Relaxed point defects in N3SO2F (Cc)

Each is one defect in a periodic cell, named by the atoms that it adds and removes. Nearby atoms may have rearranged, and its site needn't be the most stable one. Unless it was free, the lattice is the bulk crystal's, which may come from another functional.

Cl in place of one S atom (ClF10N30O20S9, charge +1), loosely relaxed in r2SCAN+rVV10:
70
Lattice="9.4225 0 -4.1787 1.6757 -6.6103 -8.3847 1.6757 6.6103 -8.3847" pbc="T T T"
N 10.098 1.152 -16.765
N 11.041 1.718 -16.521
O 5.188 -0.912 -15.737
F 7.278 1.126 -15.669
O 9.635 3.506 -14.946
S 5.354 -1.93 -14.769
N 8.872 -1.239 -14.677
N 9.875 -1.721 -14.474
N 10.89 -2.388 -14.178
O 10.824 0.984 -13.779
O 3.915 1.002 -13.663
F 5.85 -1.203 -13.463
O 8.403 -3.569 -12.808
O 4.817 3.078 -12.782
N 11.028 -5.337 -12.698
S 7.598 -4.719 -12.692
S 10.981 1.91 -12.718
Cl 4.014 1.956 -12.657
N 7.56 1.188 -12.571
N 8.551 1.693 -12.361
N 6.157 -4.211 -12.064
N 9.544 2.381 -12.052
N 2.568 2.507 -12.004
O 2.707 -0.896 -11.677
O 9.664 -1.058 -11.622
F 8.158 -5.495 -11.439
F 4.642 1.177 -11.4
O 3.707 -2.989 -10.793
O 6.972 3.483 -10.71
O 10.527 -3.15 -10.594
S 2.884 -1.857 -10.647
S 6.246 4.685 -10.573
S 9.749 -1.967 -10.549
N 6.355 -1.177 -10.533
N 9.693 5.335 -10.524
N 7.318 -1.714 -10.282
N 3.823 4.981 -10.209
N 8.288 -2.428 -9.942
N 4.792 4.243 -9.915
O 4.873 -5.647 -9.557
O 8.314 0.973 -9.527
F 3.454 -1.07 -9.417
F 6.877 5.44 -9.358
F 10.307 -1.175 -9.312
O 2.338 3.077 -8.665
O 5.841 -3.554 -8.64
O 9.23 3.096 -8.629
S 5.033 -4.701 -8.522
S 8.462 1.923 -8.492
N 5.049 1.208 -8.423
N 2.593 -4.855 -8.247
N 6.029 1.717 -8.172
N 3.593 -4.203 -7.867
N 7.018 2.395 -7.831
O 7.075 -0.962 -7.446
F 2.15 1.116 -7.334
F 9.064 1.162 -7.264
O 4.522 3.569 -6.552
S 7.195 -1.924 -6.422
N 3.785 -1.178 -6.404
N 4.759 -1.694 -6.147
N 1.246 4.803 -6.121
N 5.734 -2.393 -5.794
N 2.233 4.102 -5.817
O 5.778 0.934 -5.335
F 7.78 -1.198 -5.168
N 2.503 1.206 -4.235
N 3.488 1.712 -4.003
O 4.435 -0.987 -3.236
N 1.179 -1.084 -2.037

Cl in place of one S atom (ClF10N30O20S9, charge -1), loosely relaxed in r2SCAN+rVV10:
70
Lattice="9.4225 0 -4.1787 1.6757 -6.6103 -8.3847 1.6757 6.6103 -8.3847" pbc="T T T"
N 11.459 -1.15 -18.816
N 10.025 1.097 -16.865
N 10.839 1.903 -16.664
N 11.655 2.766 -16.467
O 5.282 -0.944 -15.759
F 7.281 1.07 -15.695
N 8.906 -1.13 -14.793
S 5.427 -1.918 -14.746
O 9.477 3.479 -14.727
N 9.861 -1.671 -14.517
N 3.008 -1.677 -14.4
N 10.813 -2.393 -14.152
N 3.99 -2.379 -14.073
O 11.027 1.025 -13.674
F 6.068 -1.205 -13.516
O 4.057 0.929 -13.484
N 7.753 1.161 -12.979
O 8.332 -3.559 -12.918
S 7.534 -4.709 -12.768
O 4.865 3.051 -12.717
S 11.063 1.974 -12.63
N 11.037 -5.464 -12.457
N 8.656 1.671 -12.53
Cl 4.199 1.823 -12.356
N 6.117 -4.203 -12.082
N 9.585 2.313 -11.981
O 9.528 -0.867 -11.673
F 8.135 -5.497 -11.562
O 2.825 -0.96 -11.543
F 5.757 0.974 -11.471
O 10.59 -2.96 -10.91
O 7.104 3.603 -10.787
O 3.614 -3.145 -10.673
S 9.743 -1.862 -10.688
S 6.264 4.718 -10.63
S 2.879 -1.949 -10.542
N 6.26 -1.378 -10.433
N 7.303 -1.798 -10.304
N 3.837 4.863 -10.296
N 8.343 -2.451 -10.057
N 4.837 4.184 -9.98
O 4.824 -5.639 -9.557
O 8.31 0.919 -9.504
F 10.316 -1.114 -9.435
F 6.811 5.489 -9.383
F 3.43 -1.256 -9.248
O 5.795 -3.56 -8.607
O 9.18 3.072 -8.624
S 5.015 -4.725 -8.497
N 4.976 1.167 -8.542
S 8.387 1.913 -8.51
O 2.343 3.195 -8.546
N 5.943 1.701 -8.302
N 2.597 -4.935 -8.083
N 6.911 2.423 -7.976
N 3.591 -4.238 -7.803
O 6.971 -1.032 -7.383
F 2.267 1.242 -7.205
F 8.887 1.197 -7.199
O 4.495 3.509 -6.542
S 7.047 -1.948 -6.311
N 3.648 -1.148 -6.337
N 4.61 -1.682 -6.074
N 5.573 -2.389 -5.715
O 5.661 0.962 -5.42
F 7.589 -1.133 -5.076
N 2.437 1.233 -4.187
N 3.435 1.73 -3.991
O 4.39 -0.929 -3.262
N 1.176 -1.237 -2.135

Cl in place of one S atom (ClF10N30O20S9, atomic moments summing to 0.7 μB), loosely relaxed in r2SCAN+rVV10:
70
Lattice="9.4225 0 -4.1787 1.6757 -6.6103 -8.3847 1.6757 6.6103 -8.3847" pbc="T T T"
N 11.454 -1.191 -18.85
N 9.754 1.051 -16.751
N 10.57 1.871 -16.561
N 11.375 2.721 -16.366
O 5.28 -0.984 -15.792
F 7.134 1.13 -15.587
S 5.427 -1.963 -14.786
N 8.882 -1.179 -14.719
O 9.451 3.518 -14.688
N 9.868 -1.685 -14.492
N 3.002 -1.728 -14.448
N 10.862 -2.374 -14.176
N 3.981 -2.436 -14.131
O 4.26 0.871 -13.684
O 10.953 1.028 -13.73
F 6.036 -1.242 -13.535
O 8.359 -3.54 -12.844
N 7.747 1.159 -12.805
O 4.986 2.954 -12.817
S 7.561 -4.695 -12.719
S 11.078 1.964 -12.68
N 11.009 -5.388 -12.589
Cl 4.323 1.725 -12.546
N 8.676 1.687 -12.436
N 6.14 -4.193 -12.04
N 9.632 2.349 -11.981
O 2.75 -0.869 -11.613
O 9.604 -0.92 -11.639
F 8.157 -5.479 -11.5
F 5.472 0.919 -11.531
O 3.674 -3.013 -10.767
O 10.62 -3.007 -10.767
O 7.052 3.516 -10.784
S 2.885 -1.857 -10.61
S 9.785 -1.884 -10.623
S 6.257 4.666 -10.615
N 6.311 -1.332 -10.44
N 7.335 -1.78 -10.271
N 3.83 4.871 -10.296
N 8.361 -2.44 -9.999
N 4.807 4.145 -10.011
O 4.853 -5.67 -9.512
O 8.295 0.945 -9.541
F 10.327 -1.115 -9.365
F 3.445 -1.127 -9.342
F 6.817 5.378 -9.342
O 5.839 -3.591 -8.584
O 9.231 3.065 -8.649
O 2.385 3.162 -8.62
S 4.993 -4.713 -8.483
N 5.031 1.186 -8.472
S 8.441 1.908 -8.519
N 2.562 -4.853 -8.204
N 6.006 1.704 -8.229
N 3.548 -4.138 -7.925
N 6.99 2.4 -7.898
O 6.992 -0.994 -7.377
F 9.006 1.145 -7.27
F 2.292 1.2 -7.29
O 4.514 3.475 -6.563
S 7.04 -1.895 -6.29
N 3.636 -1.081 -6.341
N 4.601 -1.61 -6.079
N 5.558 -2.323 -5.716
O 5.706 0.98 -5.377
F 7.587 -1.092 -5.059
N 2.478 1.228 -4.188
N 3.466 1.734 -3.968
O 4.433 -0.956 -3.229
N 1.181 -1.199 -2.116

Cl in place of one S atom (ClF10N30O20S9, charge +1), loosely relaxed in HSE06:
70
Lattice="9.4225 0 -4.1787 1.6757 -6.6103 -8.3847 1.6757 6.6103 -8.3847" pbc="T T T"
N 10.126 1.169 -16.751
N 11.071 1.71 -16.513
O 5.18 -0.909 -15.735
F 7.255 1.132 -15.672
O 9.631 3.54 -14.943
S 5.356 -1.914 -14.765
N 8.882 -1.243 -14.672
N 9.872 -1.728 -14.467
N 10.891 -2.383 -14.18
O 10.809 0.979 -13.765
O 3.888 0.996 -13.65
F 5.847 -1.178 -13.487
O 8.398 -3.59 -12.799
O 4.814 3.019 -12.78
N 11.039 -5.344 -12.699
S 7.586 -4.724 -12.68
S 10.978 1.896 -12.712
N 7.581 1.189 -12.576
Cl 4.005 1.927 -12.648
N 8.561 1.692 -12.361
N 6.162 -4.219 -12.075
N 9.56 2.365 -12.06
N 2.623 2.47 -12.01
O 2.683 -0.902 -11.661
O 9.646 -1.051 -11.609
F 8.142 -5.494 -11.448
F 4.622 1.148 -11.437
O 3.694 -2.971 -10.783
O 6.974 3.512 -10.714
O 10.524 -3.119 -10.584
S 2.866 -1.854 -10.636
S 6.236 4.695 -10.572
S 9.74 -1.952 -10.541
N 6.372 -1.178 -10.528
N 9.722 5.333 -10.522
N 7.324 -1.713 -10.279
N 3.829 4.982 -10.206
N 8.299 -2.415 -9.949
N 4.804 4.257 -9.926
O 4.853 -5.646 -9.539
O 8.298 0.973 -9.52
F 3.438 -1.073 -9.43
F 6.861 5.452 -9.38
F 10.293 -1.153 -9.334
O 2.345 3.045 -8.662
O 5.828 -3.572 -8.635
O 9.235 3.071 -8.631
S 5.016 -4.706 -8.51
S 8.459 1.914 -8.489
N 5.072 1.21 -8.422
N 2.591 -4.858 -8.251
N 6.043 1.714 -8.169
N 3.592 -4.213 -7.879
N 7.037 2.378 -7.837
O 7.053 -0.957 -7.439
F 2.148 1.109 -7.348
F 9.058 1.149 -7.287
O 4.532 3.603 -6.549
S 7.183 -1.907 -6.417
N 3.803 -1.17 -6.394
N 4.767 -1.686 -6.142
N 1.263 4.804 -6.12
N 5.745 -2.378 -5.803
N 2.258 4.119 -5.824
O 5.76 0.939 -5.321
F 7.762 -1.178 -5.186
N 2.519 1.207 -4.245
N 3.49 1.714 -4.008
O 4.416 -0.992 -3.235
N 1.194 -1.087 -2.032

Cl in place of one S atom (ClF10N30O20S9, atomic moments summing to 0.7 μB), loosely relaxed in HSE06:
70
Lattice="9.4225 0 -4.1787 1.6757 -6.6103 -8.3847 1.6757 6.6103 -8.3847" pbc="T T T"
N 11.477 -1.194 -18.847
N 9.783 1.03 -16.757
N 10.587 1.854 -16.563
N 11.39 2.694 -16.365
O 5.269 -0.994 -15.791
F 7.118 1.133 -15.602
S 5.424 -1.957 -14.782
N 8.901 -1.184 -14.721
O 9.446 3.544 -14.681
N 9.878 -1.686 -14.495
N 3.016 -1.727 -14.443
N 10.878 -2.361 -14.19
N 4 -2.421 -14.134
O 4.245 0.873 -13.669
O 10.955 1.018 -13.71
F 6.044 -1.232 -13.564
O 8.361 -3.563 -12.844
N 7.772 1.167 -12.819
O 4.982 2.937 -12.812
S 7.557 -4.699 -12.705
S 11.08 1.948 -12.666
N 11.014 -5.391 -12.588
Cl 4.325 1.723 -12.551
N 8.69 1.687 -12.442
N 6.149 -4.208 -12.046
N 9.649 2.335 -11.988
O 2.739 -0.869 -11.608
O 9.586 -0.929 -11.627
F 5.416 0.937 -11.559
F 8.143 -5.49 -11.512
O 3.674 -2.985 -10.776
O 10.611 -2.987 -10.758
O 7.054 3.542 -10.78
S 9.771 -1.879 -10.612
S 2.88 -1.846 -10.609
S 6.252 4.675 -10.606
N 6.329 -1.333 -10.435
N 7.34 -1.785 -10.265
N 3.832 4.873 -10.294
N 8.368 -2.436 -10.003
N 4.817 4.16 -10.023
O 4.83 -5.661 -9.497
O 8.287 0.94 -9.532
F 3.439 -1.117 -9.364
F 10.309 -1.115 -9.376
F 6.8 5.393 -9.356
O 5.821 -3.603 -8.587
O 9.226 3.036 -8.647
O 2.393 3.13 -8.619
S 4.974 -4.712 -8.474
N 5.056 1.189 -8.474
S 8.433 1.892 -8.513
N 2.555 -4.855 -8.205
N 6.02 1.705 -8.227
N 3.544 -4.15 -7.934
N 7.006 2.39 -7.9
O 6.979 -0.994 -7.358
F 8.999 1.142 -7.281
F 2.287 1.196 -7.292
O 4.511 3.495 -6.568
S 7.03 -1.883 -6.275
N 3.647 -1.077 -6.343
N 4.602 -1.602 -6.079
N 5.563 -2.302 -5.721
O 5.689 0.984 -5.356
F 7.57 -1.078 -5.069
N 2.493 1.229 -4.186
N 3.469 1.733 -3.964
O 4.42 -0.959 -3.217
N 1.194 -1.2 -2.114

Cl in place of one S atom (ClF10N30O20S9, charge -1), loosely relaxed in HSE06:
70
Lattice="9.4225 0 -4.1787 1.6757 -6.6103 -8.3847 1.6757 6.6103 -8.3847" pbc="T T T"
N 11.473 -1.148 -18.809
N 10.069 1.081 -16.879
N 10.879 1.877 -16.682
N 11.705 2.724 -16.487
O 5.257 -0.943 -15.754
F 7.273 1.066 -15.71
N 8.921 -1.135 -14.796
S 5.418 -1.898 -14.736
O 9.484 3.508 -14.726
N 9.867 -1.67 -14.522
N 3.014 -1.667 -14.39
N 10.823 -2.38 -14.164
N 4.004 -2.354 -14.072
O 11.021 1.016 -13.66
F 6.06 -1.173 -13.54
O 4.033 0.951 -13.444
N 7.779 1.171 -12.993
O 8.332 -3.591 -12.913
S 7.523 -4.722 -12.758
O 4.834 3.026 -12.697
S 11.064 1.957 -12.621
N 8.669 1.674 -12.538
N 11.046 -5.456 -12.45
Cl 4.175 1.824 -12.332
N 6.127 -4.215 -12.083
N 9.603 2.305 -11.997
O 9.502 -0.872 -11.665
F 8.125 -5.509 -11.577
O 2.807 -0.965 -11.543
F 5.676 0.992 -11.526
O 10.586 -2.931 -10.918
O 7.105 3.634 -10.773
O 3.61 -3.119 -10.665
S 9.729 -1.854 -10.683
S 6.26 4.736 -10.618
S 2.868 -1.938 -10.537
N 6.276 -1.374 -10.425
N 7.305 -1.802 -10.296
N 3.846 4.86 -10.293
N 8.349 -2.443 -10.067
N 4.854 4.2 -9.981
O 4.797 -5.636 -9.546
F 10.298 -1.109 -9.451
O 8.301 0.91 -9.49
F 6.807 5.508 -9.398
F 3.424 -1.239 -9.273
O 5.784 -3.585 -8.609
O 9.185 3.04 -8.616
S 4.997 -4.735 -8.488
N 4.999 1.16 -8.548
S 8.387 1.894 -8.497
O 2.359 3.158 -8.547
N 5.955 1.691 -8.305
N 2.597 -4.935 -8.072
N 6.928 2.399 -7.982
N 3.597 -4.253 -7.799
O 6.956 -1.031 -7.372
F 2.256 1.23 -7.214
F 8.886 1.179 -7.211
O 4.502 3.55 -6.54
S 7.043 -1.935 -6.301
N 3.661 -1.157 -6.332
N 4.614 -1.686 -6.072
N 5.585 -2.378 -5.726
O 5.64 0.966 -5.412
F 7.579 -1.124 -5.09
N 2.454 1.235 -4.187
N 3.439 1.732 -3.984
O 4.376 -0.925 -3.249
N 1.195 -1.246 -2.136

P in place of one S atom (F10N30O20PS9, charge -1), loosely relaxed in r2SCAN+rVV10:
70
Lattice="9.4225 0 -4.1787 1.6757 -6.6103 -8.3847 1.6757 6.6103 -8.3847" pbc="T T T"
N 11.433 -1.09 -18.866
N 10.12 1.173 -16.83
N 11.104 1.705 -16.591
O 5.325 -0.986 -15.856
F 7.271 1.158 -15.639
O 9.628 3.551 -14.898
S 5.42 -1.903 -14.789
N 8.864 -1.185 -14.708
N 9.837 -1.71 -14.468
N 2.992 -1.602 -14.458
N 10.815 -2.411 -14.134
N 3.966 -2.316 -14.135
O 4.091 0.924 -13.788
O 10.848 0.946 -13.679
F 6.059 -1.156 -13.575
O 8.321 -3.52 -12.839
O 4.976 3.171 -12.807
S 7.546 -4.688 -12.701
P 4.223 1.912 -12.705
S 10.98 1.925 -12.672
N 7.574 1.2 -12.623
N 11.032 -5.44 -12.524
N 8.548 1.724 -12.385
N 2.667 2.361 -12.103
N 9.531 2.428 -12.059
N 6.108 -4.205 -12.043
O 2.705 -0.982 -11.623
O 9.526 -0.919 -11.616
F 8.14 -5.449 -11.476
F 4.752 1.158 -11.406
O 10.499 -3.051 -10.81
O 3.62 -3.103 -10.716
O 7.115 3.526 -10.746
S 2.846 -1.932 -10.594
S 9.71 -1.906 -10.618
S 6.291 4.662 -10.631
N 6.295 -1.228 -10.495
N 3.86 4.826 -10.353
N 7.283 -1.735 -10.273
N 8.279 -2.421 -9.961
N 4.849 4.153 -10.006
O 4.862 -5.635 -9.522
O 8.285 0.956 -9.52
F 10.298 -1.167 -9.37
F 6.828 5.411 -9.353
F 3.426 -1.18 -9.345
O 5.775 -3.514 -8.613
O 2.351 3.081 -8.621
O 9.215 3.076 -8.626
S 5.004 -4.687 -8.484
S 8.42 1.921 -8.499
N 5.002 1.2 -8.407
N 5.984 1.718 -8.191
N 2.586 -4.913 -8.127
N 6.973 2.419 -7.88
N 3.568 -4.198 -7.843
O 6.986 -0.958 -7.415
F 2.119 1.178 -7.224
F 8.982 1.163 -7.243
O 4.47 3.499 -6.504
S 7.143 -1.917 -6.385
N 3.738 -1.236 -6.286
N 4.718 -1.75 -6.056
N 5.716 -2.433 -5.743
O 5.716 0.975 -5.352
F 7.711 -1.134 -5.142
N 2.462 1.198 -4.203
N 3.443 1.714 -3.977
O 4.49 -0.96 -3.247
N 1.206 -1.271 -2.211

P in place of one S atom (F10N30O20PS9, charge +1), loosely relaxed in r2SCAN+rVV10:
70
Lattice="9.4225 0 -4.1787 1.6757 -6.6103 -8.3847 1.6757 6.6103 -8.3847" pbc="T T T"
N 11.488 -1.013 -18.785
N 10.09 1.347 -16.978
N 11.105 1.681 -16.588
O 5.29 -1.011 -15.926
F 7.224 1.128 -15.678
S 5.428 -1.932 -14.863
O 9.552 3.488 -14.924
N 8.877 -1.182 -14.736
N 9.854 -1.694 -14.485
N 3.015 -1.612 -14.449
N 3.964 -2.385 -14.211
N 10.836 -2.381 -14.133
O 4.264 1.123 -13.79
O 10.83 0.887 -13.675
F 6.013 -1.146 -13.646
O 8.345 -3.491 -12.843
S 7.572 -4.663 -12.716
S 11.016 1.883 -12.692
N 10.937 -5.401 -12.604
N 7.608 1.233 -12.638
O 4.838 3.27 -12.602
P 4.245 1.896 -12.526
N 8.586 1.744 -12.386
N 9.58 2.423 -12.053
N 6.127 -4.175 -12.048
N 2.713 2.036 -11.843
O 2.759 -0.955 -11.622
O 9.572 -0.997 -11.599
F 8.16 -5.416 -11.476
F 4.935 1.142 -11.378
O 7.157 3.655 -10.803
O 3.626 -3.098 -10.715
S 6.3 4.758 -10.681
O 10.471 -3.094 -10.598
S 2.872 -1.915 -10.59
N 6.25 -1.242 -10.569
S 9.691 -1.92 -10.538
N 3.798 4.816 -10.456
N 7.235 -1.727 -10.295
N 4.792 4.086 -10.25
N 8.224 -2.394 -9.926
O 8.272 0.996 -9.577
O 4.749 -5.631 -9.543
F 3.454 -1.176 -9.342
F 10.22 -1.106 -9.306
F 6.609 5.42 -9.304
O 2.393 3.028 -8.704
O 9.217 3.102 -8.653
O 5.68 -3.517 -8.62
S 4.934 -4.704 -8.496
S 8.436 1.934 -8.535
N 5.03 1.189 -8.387
N 6.01 1.715 -8.176
N 2.494 -4.904 -8.148
N 6.995 2.423 -7.871
N 3.488 -4.251 -7.771
O 6.987 -0.977 -7.421
F 9.022 1.153 -7.309
F 2.165 1.172 -7.246
O 4.508 3.494 -6.573
S 7.111 -1.945 -6.402
N 3.704 -1.199 -6.351
N 4.679 -1.721 -6.107
N 5.656 -2.42 -5.761
O 5.743 0.992 -5.359
F 7.696 -1.217 -5.142
N 2.471 1.262 -4.256
N 3.457 1.765 -4.012
O 4.495 -0.823 -3.245
N 1.125 -1.278 -2.223

P in place of one S atom (F10N30O20PS9, atomic moments summing to 0.8 μB), loosely relaxed in r2SCAN+rVV10:
70
Lattice="9.4225 0 -4.1787 1.6757 -6.6103 -8.3847 1.6757 6.6103 -8.3847" pbc="T T T"
N 11.467 -1.057 -18.812
N 10.086 1.403 -16.975
N 11.1 1.735 -16.581
O 5.305 -1 -15.892
F 7.237 1.15 -15.689
O 9.604 3.516 -14.904
S 5.421 -1.943 -14.846
N 8.864 -1.193 -14.738
N 9.842 -1.708 -14.492
N 3.007 -1.628 -14.463
N 3.965 -2.385 -14.199
N 10.827 -2.397 -14.156
O 10.807 0.896 -13.678
O 4.193 0.967 -13.724
F 6.037 -1.195 -13.616
O 8.346 -3.503 -12.843
O 4.812 3.213 -12.782
S 7.557 -4.662 -12.71
S 10.983 1.886 -12.686
N 10.986 -5.413 -12.581
N 7.582 1.225 -12.625
P 4.214 1.861 -12.544
N 8.561 1.735 -12.376
N 6.109 -4.184 -12.075
N 9.555 2.417 -12.045
N 2.712 2.093 -11.84
O 9.585 -1.003 -11.605
O 2.714 -0.939 -11.633
F 8.144 -5.435 -11.481
F 4.908 1.206 -11.334
O 3.627 -3.075 -10.756
O 7.107 3.607 -10.791
O 10.45 -3.115 -10.638
S 2.85 -1.91 -10.615
N 6.258 -1.21 -10.552
S 6.27 4.727 -10.646
S 9.682 -1.936 -10.549
N 3.815 4.863 -10.361
N 7.24 -1.707 -10.291
N 4.808 4.145 -10.114
N 8.222 -2.388 -9.93
O 4.816 -5.607 -9.563
O 8.279 0.981 -9.569
F 3.43 -1.165 -9.364
F 10.26 -1.151 -9.319
F 6.754 5.456 -9.345
O 2.371 3.024 -8.683
O 9.202 3.104 -8.656
O 5.749 -3.497 -8.637
S 4.973 -4.665 -8.522
S 8.42 1.938 -8.539
N 5.023 1.161 -8.378
N 2.542 -4.893 -8.173
N 5.999 1.699 -8.182
N 3.531 -4.196 -7.862
N 6.978 2.422 -7.895
O 7.012 -0.965 -7.406
F 2.14 1.152 -7.25
F 9.004 1.167 -7.303
O 4.485 3.475 -6.58
S 7.139 -1.935 -6.387
N 3.726 -1.188 -6.336
N 4.701 -1.711 -6.099
N 5.682 -2.413 -5.772
O 5.749 0.993 -5.358
F 7.698 -1.177 -5.131
N 2.461 1.232 -4.259
N 3.443 1.74 -4.021
O 4.469 -0.887 -3.252
N 1.149 -1.227 -2.145

Sb in place of one S atom (F10N30O20S9Sb, charge -1), loosely relaxed in r2SCAN+rVV10:
70
Lattice="9.4225 0 -4.1787 1.6757 -6.6103 -8.3847 1.6757 6.6103 -8.3847" pbc="T T T"
N 11.406 -1.208 -18.934
N 9.885 1.115 -16.783
N 10.841 1.691 -16.517
N 11.793 2.373 -16.173
O 5.359 -1.09 -15.901
F 7.149 1.196 -15.58
O 9.587 3.551 -14.856
S 5.421 -1.985 -14.815
N 8.861 -1.189 -14.705
N 2.976 -1.695 -14.52
N 9.842 -1.705 -14.479
N 3.957 -2.395 -14.184
N 10.835 -2.396 -14.163
O 4.086 0.658 -14.091
O 10.801 0.9 -13.654
F 6.052 -1.228 -13.597
O 8.355 -3.496 -12.819
Sb 4.22 1.909 -12.774
O 5.042 3.543 -12.752
N 10.994 -5.408 -12.699
S 7.599 -4.676 -12.676
S 10.962 1.899 -12.673
N 7.546 1.246 -12.634
N 8.529 1.751 -12.388
N 9.523 2.429 -12.053
N 6.157 -4.217 -12.012
O 2.686 -0.936 -11.658
O 9.568 -0.983 -11.594
F 8.216 -5.423 -11.453
F 4.894 1.042 -11.197
O 3.64 -3.051 -10.775
O 10.551 -3.078 -10.714
O 7.141 3.547 -10.742
S 2.851 -1.891 -10.635
S 9.739 -1.937 -10.565
S 6.332 4.688 -10.59
N 6.312 -1.307 -10.485
N 7.308 -1.791 -10.255
N 3.892 4.855 -10.336
N 4.876 4.184 -9.982
N 8.311 -2.463 -9.928
O 8.288 0.959 -9.554
O 4.887 -5.621 -9.503
F 3.433 -1.14 -9.389
F 10.299 -1.158 -9.331
F 6.86 5.363 -9.267
O 2.345 3.04 -8.66
O 5.755 -3.493 -8.569
O 9.221 3.074 -8.649
S 4.973 -4.661 -8.472
S 8.43 1.916 -8.525
N 5.014 1.181 -8.362
N 2.537 -4.88 -8.26
N 6.001 1.699 -8.172
N 3.5 -4.157 -7.932
N 6.994 2.404 -7.882
O 7.058 -0.942 -7.443
F 9.015 1.146 -7.286
F 2.098 1.176 -7.215
O 4.464 3.409 -6.497
S 7.16 -1.875 -6.385
N 3.772 -1.079 -6.345
N 4.739 -1.607 -6.091
N 5.711 -2.308 -5.743
O 5.781 0.983 -5.325
F 7.757 -1.088 -5.162
N 2.513 1.194 -4.196
N 3.494 1.707 -3.96
O 4.57 -0.878 -3.151
N 1.237 -1.244 -2.202

Sb in place of one S atom (F10N30O20S9Sb, atomic moments summing to 0.8 μB), loosely relaxed in r2SCAN+rVV10:
70
Lattice="9.4225 0 -4.1787 1.6757 -6.6103 -8.3847 1.6757 6.6103 -8.3847" pbc="T T T"
N 9.729 1.134 -16.735
N 10.701 1.658 -16.46
N 11.687 2.305 -16.086
O 5.367 -1.125 -15.9
F 7.062 1.272 -15.549
S 5.438 -2.035 -14.824
O 9.512 3.499 -14.816
N 8.877 -1.201 -14.705
N 9.878 -1.692 -14.517
N 3.969 -2.454 -14.2
N 10.894 -2.368 -14.242
O 4.13 0.647 -14.183
F 6.043 -1.271 -13.595
O 10.8 0.872 -13.648
N 10.963 -5.369 -12.758
O 8.438 -3.514 -12.781
Sb 4.01 1.755 -12.77
O 4.843 3.513 -12.809
S 7.656 -4.683 -12.657
S 10.974 1.874 -12.667
N 7.567 1.206 -12.645
N 8.545 1.71 -12.381
N 6.216 -4.209 -12.001
N 9.535 2.38 -12.023
O 2.724 -0.832 -11.692
O 9.736 -1.094 -11.537
F 8.255 -5.447 -11.427
F 4.971 1.238 -11.234
O 3.706 -2.962 -10.873
O 7.042 3.545 -10.858
S 2.898 -1.824 -10.693
S 6.306 4.717 -10.587
N 9.746 5.33 -10.602
N 6.391 -1.287 -10.539
O 10.643 -3.118 -10.425
S 9.806 -1.967 -10.432
N 7.366 -1.789 -10.266
N 3.863 4.914 -10.283
N 4.849 4.213 -9.981
N 8.344 -2.479 -9.891
O 8.28 0.941 -9.587
O 4.874 -5.605 -9.485
F 3.471 -1.092 -9.434
F 6.916 5.309 -9.277
F 10.283 -1.121 -9.208
O 2.343 3.024 -8.678
O 9.215 3.07 -8.707
O 5.739 -3.459 -8.578
S 8.433 1.907 -8.565
S 4.938 -4.615 -8.478
N 2.496 -4.821 -8.322
N 5.028 1.144 -8.347
N 6.01 1.677 -8.178
N 3.451 -4.081 -8.002
N 6.998 2.399 -7.917
O 7.06 -0.972 -7.427
F 9.033 1.147 -7.33
F 2.137 1.164 -7.221
O 4.5 3.372 -6.507
S 7.136 -1.894 -6.358
N 3.739 -1.024 -6.362
N 1.312 4.839 -6.174
N 4.705 -1.552 -6.095
N 5.658 -2.259 -5.716
O 5.837 0.978 -5.309
F 7.754 -1.125 -5.144
N 2.562 1.23 -4.213
N 3.546 1.731 -3.964
O 4.512 -0.827 -3.121
N 1.205 -1.181 -2.125

Sb in place of one S atom (F10N30O20S9Sb, charge +1), loosely relaxed in r2SCAN+rVV10:
70
Lattice="9.4225 0 -4.1787 1.6757 -6.6103 -8.3847 1.6757 6.6103 -8.3847" pbc="T T T"
N 11.535 -1.125 -18.867
N 9.56 0.958 -16.807
N 10.486 1.554 -16.518
N 11.416 2.287 -16.156
O 5.372 -1.066 -15.982
F 6.962 1.303 -15.643
S 5.513 -1.995 -14.923
N 8.974 -1.191 -14.742
O 9.298 3.283 -14.712
N 10.012 -1.61 -14.579
N 3.092 -1.67 -14.514
N 11.066 -2.235 -14.33
N 4.065 -2.395 -14.23
O 4.535 0.905 -13.949
F 6.18 -1.25 -13.728
O 10.89 0.852 -13.618
F 9.219 5.211 -13.331
O 8.528 -3.464 -12.849
S 7.725 -4.609 -12.661
S 11.054 1.89 -12.672
N 10.93 -5.422 -12.554
N 7.677 1.094 -12.517
Sb 3.825 1.621 -12.465
N 8.649 1.629 -12.287
O 4.492 3.583 -12.271
N 6.263 -4.078 -12.094
N 9.628 2.334 -11.963
O 2.839 -0.59 -11.709
O 9.832 -1.073 -11.471
F 8.261 -5.289 -11.353
O 3.881 -2.734 -11.039
N 4.572 4.013 -10.966
F 4.674 1.304 -10.811
O 7.026 3.474 -10.769
S 3.046 -1.643 -10.749
S 6.255 4.639 -10.689
N 3.623 4.892 -10.674
N 6.459 -1.139 -10.596
O 10.617 -3.166 -10.382
S 9.823 -1.992 -10.4
N 7.39 -1.706 -10.3
N 8.32 -2.457 -9.922
O 4.771 -5.581 -9.573
F 3.626 -0.968 -9.478
O 8.401 0.934 -9.496
F 6.011 4.999 -9.214
F 10.275 -1.185 -9.119
O 2.354 3.073 -8.773
O 5.707 -3.451 -8.691
O 9.304 3.108 -8.685
S 4.868 -4.579 -8.575
S 8.568 1.919 -8.494
N 2.445 -4.796 -8.273
N 3.39 -3.989 -8.136
N 5.22 1.026 -8.131
N 6.181 1.607 -8.01
N 7.145 2.381 -7.802
O 7.039 -1.099 -7.263
F 9.24 1.199 -7.267
F 2.326 1.267 -7.244
O 4.556 3.409 -6.675
N 3.612 -1.033 -6.347
S 6.979 -2.077 -6.243
N 4.544 -1.623 -6.088
N 5.444 -2.408 -5.723
O 5.918 0.969 -5.235
N 2.651 1.256 -4.224
N 3.614 1.81 -4.005
O 4.749 -0.799 -3.06
N 1.064 -1.135 -1.912
